Relaxed surfaces of BiIn2O3F3 (Pbcm)

Miller indices refer to the conventional cell with roughly a = 16.1 Å, b = 5.4 Å, c = 5.4 Å. A slab's termination, or an adsorbate's site, needn't be the most stable one. Unless it was free, the lattice is the bulk crystal's, which may come from another functional.

A (100) slab (8 Bi, 24 F, 16 In and 24 O atoms), relaxed in r2SCAN+rVV10:
72
Lattice="5.4028 0 0 0 10.889 0 0 0 28.8193" pbc="T T F"
F 5.11 1.585 7.248
F 3.01 4.307 7.248
F 5.11 7.03 7.248
F 3.01 9.752 7.248
Bi 2.829 1.145 8.073
Bi 5.291 3.868 8.073
Bi 2.829 6.59 8.073
Bi 5.291 9.312 8.073
O 1.346 2.645 9.215
O 1.371 5.367 9.215
O 1.346 8.09 9.215
O 1.371 10.812 9.215
O 4.062 2.665 9.451
O 4.057 5.387 9.451
O 4.062 8.109 9.451
O 4.057 10.832 9.451
In 0.125 1.26 10.288
In 2.592 3.982 10.288
In 0.125 6.705 10.288
In 2.592 9.427 10.288
F 1.994 1.485 11.529
F 0.723 4.207 11.529
F 1.994 6.929 11.529
F 0.723 9.651 11.529
F 4.681 1.405 12.191
F 3.439 4.127 12.191
F 4.681 6.849 12.191
F 3.439 9.571 12.191
In 2.83 1.365 13.437
In 5.29 4.087 13.437
In 2.83 6.81 13.437
In 5.29 9.532 13.437
O 1.362 0.009 14.212
O 1.355 2.731 14.212
O 1.362 5.453 14.212
O 1.355 8.176 14.212
O 4.063 0.009 14.561
O 4.057 2.731 14.561
O 4.063 5.453 14.561
O 4.057 8.176 14.561
In 0.128 1.365 15.335
In 2.589 4.087 15.335
In 0.128 6.81 15.335
In 2.589 9.532 15.335
F 1.979 1.405 16.581
F 0.738 4.127 16.581
F 1.979 6.849 16.581
F 0.738 9.571 16.581
F 4.696 1.485 17.244
F 3.424 4.207 17.244
F 4.696 6.929 17.244
F 3.424 9.651 17.244
In 2.827 1.26 18.484
In 5.293 3.982 18.484
In 2.827 6.705 18.484
In 5.293 9.427 18.484
O 1.361 2.665 19.321
O 1.356 5.387 19.321
O 1.361 8.109 19.321
O 1.356 10.832 19.321
O 4.047 2.645 19.557
O 4.072 5.367 19.557
O 4.047 8.09 19.557
O 4.072 10.812 19.557
Bi 0.128 1.145 20.699
Bi 2.589 3.868 20.699
Bi 0.128 6.59 20.699
Bi 2.589 9.312 20.699
F 2.409 1.585 21.524
F 0.308 4.307 21.524
F 2.409 7.03 21.524
F 0.308 9.752 21.524
